Relaxed crystal structures

BaIn2O2S2 (P-6m2), relaxed in r2SCAN:
{"group": "P-6m2", "cell": {"a": 3.944, "c": 13.227}, "sites": [["Ba", "1a", 0, 0, 0], ["O", "2h", "1/3", "2/3", 0.1082], ["In", "2h", "1/3", "2/3", 0.2583], ["S", "2g", 0, 0, 0.3399]]}

BaIn2O2S2 (P-3m1), relaxed in r2SCAN:
{"group": "P-3m1", "cell": {"a": 3.996, "c": 13.029}, "sites": [["Ba", "1a", 0, 0, 0], ["O", "2d", "1/3", "2/3", 0.1043], ["In", "2d", "1/3", "2/3", 0.2565], ["S", "2c", 0, 0, 0.3367]]}

Ba3InO4F (P-43m), relaxed in r2SCAN:
{"group": "P-43m", "cell": {"a": 5.686}, "sites": [["In", "1a", 0, 0, 0], ["F", "1b", 0.5, 0.5, 0.5], ["Ba", "3c", 0, 0.5, 0.5], ["O", "4e", 0.2099, 0.2099, 0.2099]]}

Ba3InS4Br (P-43m), relaxed in r2SCAN:
{"group": "P-43m", "cell": {"a": 6.807}, "sites": [["In", "1a", 0, 0, 0], ["Br", "1b", 0.5, 0.5, 0.5], ["Ba", "3c", 0, 0.5, 0.5], ["S", "4e", 0.2095, 0.2095, 0.2095]]}

Ba2LaInO5 (P-42m), relaxed in r2SCAN:
{"group": "P-42m", "cell": {"a": 6.024, "c": 4.734}, "sites": [["In", "1a", 0, 0, 0], ["O", "1b", 0.5, 0.5, 0.5], ["La", "1d", 0.5, 0.5, 0], ["Ba", "2f", 0.5, 0, 0.5], ["O", "4n", 0.2238, 0.2238, 0.1621]]}

LiBa2InO4 (I-4), relaxed in r2SCAN:
{"group": "I-4", "cell": {"a": 5.988, "c": 7.496}, "sites": [["In", "2a", 0, 0, 0], ["Li", "2c", 0, 0.5, 0.25], ["Ba", "2b", 0, 0, 0.5], ["Ba", "2d", 0, 0.5, 0.75], ["O", "8g", 0.1784, 0.2467, 0.1321]]}

BaInO2F (P-6m2), relaxed in r2SCAN:
{"group": "P-6m2", "cell": {"a": 4.039, "c": 6.633}, "sites": [["Ba", "1a", 0, 0, 0], ["O", "2h", "1/3", "2/3", 0.2074], ["In", "1d", "1/3", "2/3", 0.5], ["F", "1b", 0, 0, 0.5]]}

Ba3InO4Cl (P-43m), relaxed in r2SCAN:
{"group": "P-43m", "cell": {"a": 5.879}, "sites": [["In", "1a", 0, 0, 0], ["Cl", "1b", 0.5, 0.5, 0.5], ["Ba", "3c", 0, 0.5, 0.5], ["O", "4e", 0.2066, 0.2066, 0.2066]]}
